Relaxed structures from a DFT study of the fcc Cu(111) / 12 Cl atoms per nm² / fcc Cu(111) junction

They can include metastable forms and reference structures, such as a clean host or a free molecule. Learned potentials proposed many of the starting structures, and made any amorphous part.

The stack (Cl8Cu120), relaxed in r2SCAN under constraints:
128
Lattice="8.7585 0 0 -4.3793 7.5851 0 0 0 37" pbc="T T F"
Cu 2.92 0 6.5
Cu 7.299 0 6.5
Cu 0.73 1.264 6.5
Cu 5.109 1.264 6.5
Cu -1.46 2.528 6.5
Cu 2.92 2.528 6.5
Cu 0.73 3.793 6.5
Cu 5.109 3.793 6.5
Cu -1.46 5.057 6.5
Cu 2.92 5.057 6.5
Cu -3.649 6.321 6.5
Cu 0.73 6.321 6.5
Cu 1.46 0 8.564
Cu 5.839 0 8.564
Cu -0.73 1.264 8.564
Cu 3.649 1.264 8.564
Cu 1.46 2.528 8.564
Cu 5.839 2.528 8.564
Cu -0.73 3.793 8.564
Cu 3.649 3.793 8.564
Cu -2.92 5.057 8.564
Cu 1.46 5.057 8.564
Cu -0.73 6.321 8.564
Cu 3.649 6.321 8.564
Cu 4.397 0.001 10.618
Cu 2.203 1.269 10.619
Cu 6.578 1.263 10.614
Cu 0.015 2.531 10.635
Cu 4.388 2.524 10.634
Cu -2.172 3.794 10.618
Cu 2.203 3.789 10.615
Cu 0.009 5.055 10.615
Cu 4.393 5.062 10.619
Cu -2.181 6.317 10.634
Cu 2.204 6.324 10.635
Cu -4.366 7.582 10.615
Cu 2.945 0.004 12.658
Cu 7.326 0.009 12.691
Cu 0.757 1.257 12.679
Cu 5.135 1.259 12.716
Cu -1.445 2.529 12.679
Cu 2.936 2.529 12.718
Cu 0.758 3.802 12.691
Cu 5.134 3.796 12.658
Cu 2.947 5.05 12.679
Cu -1.433 5.051 12.717
Cu -3.633 6.322 12.717
Cu 0.745 6.321 12.679
Cu 5.859 0.028 14.732
Cu -0.707 1.26 14.716
Cu 3.67 1.258 14.735
Cu 1.512 2.54 14.733
Cu 5.864 2.515 14.72
Cu -0.71 3.821 14.733
Cu 3.661 3.786 14.724
Cu -2.899 5.051 14.735
Cu 1.483 5.053 14.716
Cu -0.705 6.307 14.721
Cu 3.702 6.332 14.732
Cu -2.908 7.578 14.724
Cl 0.034 2.544 16.563
Cl 5.128 3.759 16.579
Cl 2.226 6.338 16.563
Cl -1.441 7.551 16.579
Cl 0.972 0.613 19.636
Cl 5.361 0.627 19.632
Cl -1.209 4.421 19.632
Cl 3.166 4.412 19.636
Cu 2.46 0.62 21.475
Cu 6.838 0.622 21.476
Cu 0.238 1.902 21.475
Cu 4.618 1.901 21.476
Cu 2.427 3.13 21.478
Cu 6.808 3.132 21.472
Cu 0.27 4.414 21.476
Cu 4.649 4.411 21.477
Cu -1.949 5.694 21.477
Cu 2.426 5.693 21.478
Cu 0.239 6.925 21.473
Cu 4.616 6.921 21.475
Cu 3.889 0.618 23.509
Cu 8.268 0.617 23.51
Cu 1.721 1.893 23.51
Cu 6.102 1.896 23.509
Cu -0.468 3.134 23.509
Cu 3.911 3.134 23.512
Cu 1.698 4.41 23.512
Cu 6.079 4.412 23.509
Cu -0.467 5.688 23.51
Cu 3.911 5.686 23.51
Cu -2.658 6.926 23.51
Cu 1.723 6.928 23.51
Cu 0.979 0.616 25.555
Cu 5.358 0.616 25.555
Cu 3.17 1.879 25.588
Cu 7.549 1.879 25.588
Cu 0.98 3.144 25.588
Cu 5.36 3.145 25.589
Cu -1.21 4.409 25.555
Cu 3.169 4.409 25.556
Cu 0.98 5.673 25.589
Cu 5.36 5.672 25.589
Cu -1.21 6.938 25.588
Cu 3.17 6.937 25.589
Cu 2.432 0.614 27.636
Cu 6.812 0.614 27.636
Cu 0.243 1.879 27.636
Cu 4.622 1.879 27.636
Cu 2.432 3.143 27.636
Cu 6.812 3.143 27.636
Cu 0.243 4.407 27.636
Cu 4.622 4.407 27.636
Cu -1.947 5.671 27.636
Cu 2.432 5.671 27.636
Cu 0.243 6.935 27.636
Cu 4.622 6.935 27.636
Cu 3.892 0.614 29.7
Cu 8.271 0.614 29.7
Cu 1.703 1.879 29.7
Cu 6.082 1.879 29.7
Cu -0.487 3.143 29.7
Cu 3.892 3.143 29.7
Cu 1.703 4.407 29.7
Cu 6.082 4.407 29.7
Cu -0.487 5.671 29.7
Cu 3.892 5.671 29.7
Cu -2.677 6.935 29.7
Cu 1.703 6.935 29.7

The stack (Cl8Cu120), relaxed in r2SCAN under constraints:
128
Lattice="8.7585 0 0 -4.3793 7.5851 0 0 0 37" pbc="T T F"
Cu 2.92 0 6.5
Cu 7.299 0 6.5
Cu 0.73 1.264 6.5
Cu 5.109 1.264 6.5
Cu -1.46 2.528 6.5
Cu 2.92 2.528 6.5
Cu 0.73 3.793 6.5
Cu 5.109 3.793 6.5
Cu -1.46 5.057 6.5
Cu 2.92 5.057 6.5
Cu -3.649 6.321 6.5
Cu 0.73 6.321 6.5
Cu 1.46 0 8.564
Cu 5.839 0 8.564
Cu -0.73 1.264 8.564
Cu 3.649 1.264 8.564
Cu 1.46 2.528 8.564
Cu 5.839 2.528 8.564
Cu -0.73 3.793 8.564
Cu 3.649 3.793 8.564
Cu -2.92 5.057 8.564
Cu 1.46 5.057 8.564
Cu -0.73 6.321 8.564
Cu 3.649 6.321 8.564
Cu 0.012 -0.001 10.619
Cu 4.391 -0.001 10.619
Cu 2.193 1.258 10.619
Cu 6.573 1.258 10.619
Cu 0.004 2.534 10.619
Cu 4.383 2.534 10.619
Cu -2.178 3.792 10.619
Cu 2.201 3.792 10.619
Cu 0.004 5.05 10.62
Cu 4.383 5.05 10.62
Cu -2.186 6.326 10.62
Cu 2.193 6.326 10.62
Cu 0.736 1.275 12.688
Cu 5.115 1.275 12.688
Cu 2.926 2.515 12.688
Cu 7.305 2.515 12.688
Cu 0.758 3.791 12.688
Cu 5.137 3.791 12.688
Cu -1.453 5.067 12.688
Cu 2.926 5.067 12.688
Cu 0.736 6.308 12.688
Cu 5.115 6.308 12.688
Cu -1.432 7.584 12.688
Cu 2.947 7.584 12.688
Cu 2.214 1.28 14.725
Cu 6.594 1.28 14.725
Cu 0.025 2.508 14.725
Cu 4.404 2.509 14.725
Cu 2.18 3.791 14.724
Cu 6.559 3.791 14.724
Cu 0.025 5.073 14.726
Cu 4.404 5.073 14.726
Cu -2.165 6.301 14.726
Cu 2.214 6.301 14.726
Cu -0.01 7.583 14.724
Cu 4.37 7.583 14.724
Cl -0.725 3.787 16.561
Cl 3.653 3.787 16.561
Cl -2.915 7.584 16.561
Cl 1.464 7.583 16.561
Cl 1.389 2.501 19.337
Cl 5.768 2.5 19.337
Cl -0.8 6.297 19.337
Cl 3.578 6.297 19.337
Cu 2.121 1.232 21.19
Cu 6.5 1.232 21.19
Cu -0.08 2.501 21.188
Cu 4.299 2.501 21.189
Cu 2.121 3.77 21.19
Cu 6.5 3.77 21.19
Cu -0.069 5.025 21.19
Cu 4.31 5.025 21.19
Cu -2.27 6.293 21.188
Cu 2.109 6.294 21.189
Cu -0.069 7.563 21.191
Cu 4.311 7.563 21.191
Cu 3.578 1.237 23.211
Cu 7.957 1.237 23.211
Cu -0.801 3.764 23.211
Cu 3.578 3.764 23.211
Cu 1.388 5.03 23.211
Cu 5.767 5.03 23.211
Cu -2.991 7.557 23.211
Cu 1.388 7.557 23.211
Cu 1.388 2.501 23.254
Cu 5.768 2.501 23.254
Cu -0.801 6.293 23.254
Cu 3.578 6.293 23.254
Cu 0.649 1.234 25.29
Cu 5.028 1.234 25.29
Cu 2.845 2.5 25.291
Cu 7.224 2.5 25.291
Cu 0.649 3.766 25.29
Cu 5.028 3.766 25.29
Cu -1.54 5.027 25.29
Cu 2.839 5.027 25.29
Cu 0.655 6.293 25.291
Cu 5.034 6.293 25.291
Cu -1.54 7.559 25.29
Cu 2.839 7.559 25.29
Cu 2.101 1.236 27.347
Cu 6.481 1.236 27.347
Cu -0.088 2.5 27.347
Cu 4.291 2.5 27.347
Cu 2.101 3.764 27.347
Cu 6.481 3.764 27.347
Cu -0.088 5.028 27.347
Cu 4.291 5.028 27.347
Cu -2.278 6.293 27.347
Cu 2.101 6.293 27.347
Cu -0.088 7.557 27.347
Cu 4.291 7.557 27.347
Cu 3.561 1.236 29.411
Cu 7.94 1.236 29.411
Cu 1.371 2.5 29.411
Cu 5.751 2.5 29.411
Cu -0.818 3.764 29.411
Cu 3.561 3.764 29.411
Cu 1.371 5.028 29.411
Cu 5.751 5.028 29.411
Cu -0.818 6.293 29.411
Cu 3.561 6.293 29.411
Cu -3.008 7.557 29.411
Cu 1.371 7.557 29.411

The stack (Cl8Cu120), relaxed in r2SCAN under constraints:
128
Lattice="8.7585 0 0 -4.3793 7.5851 0 0 0 37" pbc="T T F"
Cu 2.92 0 6.5
Cu 7.299 0 6.5
Cu 0.73 1.264 6.5
Cu 5.109 1.264 6.5
Cu -1.46 2.528 6.5
Cu 2.92 2.528 6.5
Cu 0.73 3.793 6.5
Cu 5.109 3.793 6.5
Cu -1.46 5.057 6.5
Cu 2.92 5.057 6.5
Cu -3.649 6.321 6.5
Cu 0.73 6.321 6.5
Cu 1.46 0 8.564
Cu 5.839 0 8.564
Cu -0.73 1.264 8.564
Cu 3.649 1.264 8.564
Cu 1.46 2.528 8.564
Cu 5.839 2.528 8.564
Cu -0.73 3.793 8.564
Cu 3.649 3.793 8.564
Cu -2.92 5.057 8.564
Cu 1.46 5.057 8.564
Cu -0.73 6.321 8.564
Cu 3.649 6.321 8.564
Cu 0.006 0.006 10.618
Cu 4.385 0.006 10.618
Cu 2.198 1.269 10.626
Cu 6.577 1.269 10.626
Cu 0 2.536 10.617
Cu 4.379 2.536 10.617
Cu -2.173 3.799 10.626
Cu 2.206 3.799 10.626
Cu 0 5.062 10.617
Cu 4.379 5.062 10.617
Cu -2.181 6.329 10.626
Cu 2.198 6.329 10.626
Cu 2.945 0.013 12.695
Cu 7.325 0.013 12.695
Cu 0.74 1.283 12.682
Cu 5.119 1.283 12.682
Cu -1.448 2.536 12.722
Cu 2.931 2.536 12.722
Cu 0.747 3.805 12.658
Cu 5.127 3.805 12.658
Cu -1.449 5.075 12.721
Cu 2.931 5.075 12.721
Cu -3.639 6.328 12.682
Cu 0.74 6.328 12.681
Cu 0.009 0.019 14.724
Cu 4.388 0.019 14.724
Cu 2.227 1.301 14.741
Cu 6.607 1.301 14.741
Cu 0.003 2.541 14.729
Cu 4.382 2.541 14.729
Cu -2.181 3.812 14.743
Cu 2.198 3.812 14.744
Cu 0.002 5.083 14.727
Cu 4.381 5.083 14.727
Cu -2.153 6.324 14.742
Cu 2.226 6.324 14.742
Cl 1.481 0.031 16.568
Cl 5.86 0.031 16.568
Cl 0.719 3.827 16.582
Cl 5.098 3.827 16.582
Cl 2.888 2.463 19.264
Cl 7.267 2.463 19.264
Cl -0.73 6.258 19.277
Cl 3.649 6.258 19.277
Cu 2.167 1.206 21.118
Cu 6.546 1.207 21.118
Cu -0.016 2.478 21.102
Cu 4.364 2.478 21.102
Cu 2.168 3.748 21.116
Cu 6.548 3.748 21.116
Cu 0.013 4.989 21.104
Cu 4.393 4.989 21.104
Cu -2.205 6.271 21.12
Cu 2.174 6.27 21.12
Cu 0.012 7.551 21.103
Cu 4.391 7.551 21.103
Cu 0.715 1.214 23.124
Cu 5.094 1.214 23.124
Cu 0.715 3.753 23.123
Cu 5.095 3.753 23.123
Cu 0.73 6.277 23.15
Cu 5.109 6.277 23.149
Cu 2.911 2.484 23.187
Cu 7.29 2.484 23.187
Cu -1.475 5.007 23.163
Cu 2.904 5.007 23.163
Cu -1.476 7.547 23.163
Cu 2.904 7.547 23.163
Cu 2.162 1.227 25.228
Cu 6.541 1.227 25.228
Cu -0.012 2.491 25.219
Cu 4.368 2.491 25.219
Cu 2.162 3.754 25.229
Cu 6.541 3.754 25.228
Cu -0.02 5.02 25.219
Cu 4.36 5.02 25.219
Cu -2.212 6.283 25.227
Cu 2.168 6.283 25.227
Cu -0.02 7.546 25.219
Cu 4.359 7.546 25.219
Cu 3.619 1.232 27.281
Cu 7.999 1.232 27.281
Cu 1.43 2.497 27.281
Cu 5.809 2.497 27.281
Cu -0.76 3.761 27.281
Cu 3.619 3.761 27.281
Cu 1.43 5.025 27.281
Cu 5.809 5.025 27.281
Cu -0.76 6.289 27.281
Cu 3.619 6.289 27.281
Cu -2.949 7.553 27.281
Cu 1.43 7.553 27.281
Cu 0.7 1.232 29.345
Cu 5.079 1.232 29.345
Cu 2.89 2.497 29.345
Cu 7.269 2.497 29.345
Cu 0.7 3.761 29.345
Cu 5.079 3.761 29.345
Cu -1.49 5.025 29.345
Cu 2.89 5.025 29.345
Cu 0.7 6.289 29.345
Cu 5.079 6.289 29.345
Cu -1.49 7.553 29.345
Cu 2.89 7.553 29.345

The stack (Cl8Cu120), relaxed in r2SCAN under constraints:
128
Lattice="8.7585 0 0 -4.3793 7.5851 0 0 0 37" pbc="T T F"
Cu 2.92 0 6.5
Cu 7.299 0 6.5
Cu 0.73 1.264 6.5
Cu 5.109 1.264 6.5
Cu -1.46 2.528 6.5
Cu 2.92 2.528 6.5
Cu 0.73 3.793 6.5
Cu 5.109 3.793 6.5
Cu -1.46 5.057 6.5
Cu 2.92 5.057 6.5
Cu -3.649 6.321 6.5
Cu 0.73 6.321 6.5
Cu 1.46 0 8.564
Cu 5.839 0 8.564
Cu -0.73 1.264 8.564
Cu 3.649 1.264 8.564
Cu 1.46 2.528 8.564
Cu 5.839 2.528 8.564
Cu -0.73 3.793 8.564
Cu 3.649 3.793 8.564
Cu -2.92 5.057 8.564
Cu 1.46 5.057 8.564
Cu -0.73 6.321 8.564
Cu 3.649 6.321 8.564
Cu 0.006 0.004 10.621
Cu 4.385 0.004 10.621
Cu 2.195 1.264 10.621
Cu 6.575 1.264 10.621
Cu 0.012 2.53 10.62
Cu 4.391 2.53 10.62
Cu -2.184 3.796 10.622
Cu 2.195 3.796 10.621
Cu 0.006 5.057 10.621
Cu 4.385 5.057 10.621
Cu -2.178 6.323 10.62
Cu 2.201 6.323 10.62
Cu 2.932 0.004 12.701
Cu 7.311 0.004 12.701
Cu 0.742 1.269 12.701
Cu 5.122 1.269 12.701
Cu -1.447 2.532 12.658
Cu 2.933 2.532 12.658
Cu 0.742 3.796 12.701
Cu 5.122 3.796 12.701
Cu -1.447 5.062 12.701
Cu 2.932 5.062 12.701
Cu -3.636 6.325 12.658
Cu 0.743 6.325 12.658
Cu 1.472 0.011 14.722
Cu 5.851 0.011 14.722
Cu -0.718 1.266 14.723
Cu 3.661 1.266 14.723
Cu 1.46 2.534 14.724
Cu 5.84 2.534 14.724
Cu -0.718 3.803 14.722
Cu 3.662 3.803 14.722
Cu -2.907 5.058 14.723
Cu 1.472 5.058 14.723
Cu -0.729 6.327 14.724
Cu 3.65 6.327 14.723
Cl -1.456 2.539 16.575
Cl 2.921 2.54 16.575
Cl -3.647 6.333 16.575
Cl 0.733 6.332 16.575
Cl 2.845 0.087 19.382
Cl 7.226 0.086 19.382
Cl 0.657 3.878 19.382
Cl 5.034 3.879 19.382
Cu 1.376 0.089 21.23
Cu 5.755 0.09 21.23
Cu 3.578 1.359 21.232
Cu 7.957 1.359 21.231
Cu 1.388 2.612 21.232
Cu 5.767 2.612 21.232
Cu -0.814 3.882 21.23
Cu 3.565 3.882 21.23
Cu 1.388 5.152 21.231
Cu 5.767 5.151 21.231
Cu -0.802 6.405 21.232
Cu 3.578 6.405 21.232
Cu 2.843 0.092 23.302
Cu 7.222 0.092 23.302
Cu 0.654 1.355 23.257
Cu 5.034 1.355 23.257
Cu 2.844 2.62 23.257
Cu 7.223 2.621 23.256
Cu 0.653 3.884 23.302
Cu 5.033 3.884 23.302
Cu -1.535 5.148 23.256
Cu 2.844 5.148 23.257
Cu 0.654 6.413 23.256
Cu 5.034 6.413 23.256
Cu 1.39 0.094 25.34
Cu 5.769 0.093 25.34
Cu 3.585 1.36 25.341
Cu 7.964 1.36 25.341
Cu 1.395 2.62 25.341
Cu 5.775 2.62 25.341
Cu -0.8 3.886 25.34
Cu 3.579 3.886 25.34
Cu 1.395 5.153 25.341
Cu 5.775 5.153 25.341
Cu -0.794 6.412 25.341
Cu 3.585 6.412 25.341
Cu 4.322 0.096 27.396
Cu 8.702 0.096 27.396
Cu 2.133 1.36 27.396
Cu 6.512 1.36 27.396
Cu -0.057 2.624 27.396
Cu 4.322 2.624 27.396
Cu 2.133 3.888 27.396
Cu 6.512 3.888 27.396
Cu -0.057 5.152 27.396
Cu 4.322 5.152 27.396
Cu -2.247 6.416 27.396
Cu 2.133 6.416 27.396
Cu 2.863 0.096 29.46
Cu 7.242 0.096 29.46
Cu 0.673 1.36 29.46
Cu 5.052 1.36 29.46
Cu 2.863 2.624 29.46
Cu 7.242 2.624 29.46
Cu 0.673 3.888 29.46
Cu 5.052 3.888 29.46
Cu -1.517 5.152 29.46
Cu 2.863 5.152 29.46
Cu 0.673 6.416 29.46
Cu 5.052 6.416 29.46

The stack (Cl8Cu120), relaxed in r2SCAN under constraints:
128
Lattice="8.7585 0 0 -4.3793 7.5851 0 0 0 37" pbc="T T F"
Cu 2.92 0 6.5
Cu 7.299 0 6.5
Cu 0.73 1.264 6.5
Cu 5.109 1.264 6.5
Cu -1.46 2.528 6.5
Cu 2.92 2.528 6.5
Cu 0.73 3.793 6.5
Cu 5.109 3.793 6.5
Cu -1.46 5.057 6.5
Cu 2.92 5.057 6.5
Cu -3.649 6.321 6.5
Cu 0.73 6.321 6.5
Cu 1.46 0 8.564
Cu 5.839 0 8.564
Cu -0.73 1.264 8.564
Cu 3.649 1.264 8.564
Cu 1.46 2.528 8.564
Cu 5.839 2.528 8.564
Cu -0.73 3.793 8.564
Cu 3.649 3.793 8.564
Cu -2.92 5.057 8.564
Cu 1.46 5.057 8.564
Cu -0.73 6.321 8.564
Cu 3.649 6.321 8.564
Cu 0.006 0.002 10.611
Cu 4.386 0.002 10.611
Cu 2.195 1.266 10.644
Cu 6.574 1.266 10.644
Cu 0.006 2.53 10.611
Cu 4.386 2.53 10.611
Cu -2.183 3.795 10.611
Cu 2.196 3.795 10.611
Cu 0.005 5.059 10.644
Cu 4.384 5.059 10.644
Cu -2.183 6.322 10.611
Cu 2.196 6.322 10.611
Cu 0.723 1.268 12.688
Cu 5.103 1.268 12.688
Cu -1.443 2.545 12.688
Cu 2.936 2.545 12.688
Cu 0.746 3.784 12.688
Cu 5.126 3.784 12.688
Cu -1.466 5.061 12.688
Cu 2.913 5.061 12.688
Cu -3.633 6.337 12.688
Cu 0.746 6.337 12.688
Cu -1.443 7.577 12.688
Cu 2.936 7.577 12.688
Cu -0.706 1.27 14.721
Cu 3.673 1.27 14.722
Cu 1.451 2.551 14.721
Cu 5.83 2.551 14.721
Cu -0.738 3.782 14.721
Cu 3.641 3.781 14.722
Cu -2.896 5.062 14.721
Cu 1.483 5.063 14.722
Cu -0.739 6.344 14.72
Cu 3.641 6.344 14.721
Cu -2.928 7.574 14.72
Cu 1.451 7.574 14.721
Cl 2.189 1.272 16.562
Cl 6.571 1.274 16.562
Cl -0.002 5.068 16.562
Cl 4.379 5.067 16.562
Cl 3.116 0.766 20.091
Cl 7.495 0.765 20.091
Cl 0.926 4.558 20.091
Cl 5.305 4.558 20.091
Cu 1.643 0.77 21.942
Cu 6.023 0.77 21.943
Cu -0.536 2.038 21.945
Cu 3.844 2.038 21.945
Cu 1.654 3.294 21.945
Cu 6.033 3.294 21.946
Cu -0.546 4.563 21.943
Cu 3.833 4.563 21.943
Cu -2.725 5.831 21.945
Cu 1.654 5.831 21.945
Cu -0.536 7.086 21.945
Cu 3.844 7.086 21.945
Cu 3.109 0.772 24.01
Cu 7.489 0.772 24.01
Cu 0.92 2.035 23.966
Cu 5.299 2.035 23.967
Cu -1.27 3.301 23.966
Cu 3.11 3.301 23.966
Cu 0.92 4.564 24.01
Cu 5.299 4.564 24.01
Cu -1.27 5.828 23.966
Cu 3.11 5.828 23.966
Cu -3.459 7.093 23.966
Cu 0.92 7.093 23.966
Cu 0.184 0.774 26.047
Cu 4.563 0.774 26.047
Cu 2.367 2.04 26.047
Cu 6.747 2.04 26.047
Cu 0.178 3.3 26.046
Cu 4.557 3.3 26.046
Cu -2.006 4.566 26.047
Cu 2.373 4.566 26.047
Cu 0.178 5.832 26.047
Cu 4.557 5.832 26.047
Cu -2.012 7.093 26.046
Cu 2.367 7.093 26.046
Cu 1.627 0.776 28.104
Cu 6.006 0.776 28.104
Cu -0.563 2.04 28.104
Cu 3.816 2.04 28.104
Cu 1.627 3.304 28.104
Cu 6.006 3.304 28.104
Cu -0.563 4.568 28.104
Cu 3.816 4.568 28.104
Cu -2.753 5.833 28.104
Cu 1.627 5.833 28.104
Cu -0.563 7.097 28.104
Cu 3.816 7.097 28.104
Cu 3.086 0.776 30.168
Cu 7.466 0.776 30.168
Cu 0.897 2.04 30.168
Cu 5.276 2.04 30.168
Cu -1.293 3.304 30.168
Cu 3.086 3.304 30.168
Cu 0.897 4.568 30.168
Cu 5.276 4.568 30.168
Cu -1.293 5.833 30.168
Cu 3.086 5.833 30.168
Cu -3.483 7.097 30.168
Cu 0.897 7.097 30.168

The stack (Cl8Cu119), relaxed in r2SCAN under constraints:
127
Lattice="8.7585 0 0 -4.3793 7.5851 0 0 0 37" pbc="T T F"
Cu 2.92 0 6.5
Cu 7.299 0 6.5
Cu 0.73 1.264 6.5
Cu 5.109 1.264 6.5
Cu -1.46 2.528 6.5
Cu 2.92 2.528 6.5
Cu 0.73 3.793 6.5
Cu 5.109 3.793 6.5
Cu -1.46 5.057 6.5
Cu 2.92 5.057 6.5
Cu -3.649 6.321 6.5
Cu 0.73 6.321 6.5
Cu 1.46 0 8.564
Cu 5.839 0 8.564
Cu -0.73 1.264 8.564
Cu 3.649 1.264 8.564
Cu 1.46 2.528 8.564
Cu 5.839 2.528 8.564
Cu -0.73 3.793 8.564
Cu 3.649 3.793 8.564
Cu -2.92 5.057 8.564
Cu 1.46 5.057 8.564
Cu -0.73 6.321 8.564
Cu 3.649 6.321 8.564
Cu 2.199 1.262 10.611
Cu 6.578 1.262 10.611
Cu 0.009 2.528 10.611
Cu 4.388 2.528 10.611
Cu -2.182 3.791 10.644
Cu 2.198 3.791 10.644
Cu 0.009 5.055 10.611
Cu 4.388 5.055 10.611
Cu -2.181 6.32 10.611
Cu 2.199 6.32 10.611
Cu -4.371 7.584 10.644
Cu 0.008 7.584 10.644
Cu 0.752 1.274 12.688
Cu 5.132 1.274 12.688
Cu -1.437 2.513 12.688
Cu 2.942 2.514 12.688
Cu 0.729 3.79 12.688
Cu 5.109 3.79 12.689
Cu -1.438 5.066 12.688
Cu 2.942 5.067 12.689
Cu -3.627 6.306 12.689
Cu 0.752 6.306 12.688
Cu -1.46 7.582 12.688
Cu 2.92 7.582 12.689
Cu -0.729 1.277 14.723
Cu 3.65 1.278 14.721
Cu 1.46 2.507 14.721
Cu 5.839 2.507 14.722
Cu -0.697 3.789 14.722
Cu 3.682 3.789 14.722
Cu -2.919 5.07 14.723
Cu 1.46 5.07 14.722
Cu -0.729 6.3 14.722
Cu 3.651 6.3 14.723
Cu -2.886 7.581 14.722
Cu 1.494 7.581 14.721
Cl -2.175 3.783 16.56
Cl 2.201 3.784 16.561
Cl -4.36 7.582 16.562
Cl 0.019 7.58 16.557
Cl -0.049 5.044 19.349
Cl 4.332 4.977 19.349
Cl 2.292 1.216 19.393
Cl 6.483 1.217 19.464
Cu 0.642 1.214 21.179
Cu 2.865 2.5 21.214
Cu 7.213 2.487 21.179
Cu 0.661 3.725 21.179
Cu 5.057 3.711 21.183
Cu -1.546 5.007 21.185
Cu 2.834 5.007 21.185
Cu 0.678 6.303 21.184
Cu 5.04 6.289 21.179
Cu -1.514 7.514 21.213
Cu 2.833 7.527 21.178
Cu 3.588 1.213 23.222
Cu 7.959 1.213 23.209
Cu 1.376 2.491 23.213
Cu 5.733 2.47 23.189
Cu -0.825 3.717 23.207
Cu 3.567 3.725 23.213
Cu 1.391 5.017 23.207
Cu 5.771 4.994 23.207
Cu -0.812 6.287 23.214
Cu 3.554 6.295 23.207
Cu -3.003 7.52 23.213
Cu 1.354 7.541 23.19
Cu 6.491 1.212 25.246
Cu 2.107 1.212 25.264
Cu -0.076 2.474 25.285
Cu 4.303 2.477 25.284
Cu 2.11 3.746 25.284
Cu 6.491 3.737 25.285
Cu -0.08 4.999 25.254
Cu 4.299 5.009 25.254
Cu -2.269 6.262 25.284
Cu 2.112 6.271 25.286
Cu -0.076 7.532 25.284
Cu 4.303 7.534 25.285
Cu 0.662 1.21 27.331
Cu 5.041 1.21 27.331
Cu 2.851 2.474 27.331
Cu 7.23 2.474 27.331
Cu 0.662 3.738 27.331
Cu 5.041 3.738 27.331
Cu -1.528 5.003 27.331
Cu 2.851 5.003 27.331
Cu 0.662 6.267 27.331
Cu 5.041 6.267 27.331
Cu -1.528 7.531 27.331
Cu 2.851 7.531 27.331
Cu 3.581 1.21 29.395
Cu 7.96 1.21 29.395
Cu 1.391 2.474 29.395
Cu 5.771 2.474 29.395
Cu -0.798 3.738 29.395
Cu 3.581 3.738 29.395
Cu 1.391 5.003 29.395
Cu 5.771 5.003 29.395
Cu -0.798 6.267 29.395
Cu 3.581 6.267 29.395
Cu -2.988 7.531 29.395
Cu 1.391 7.531 29.395
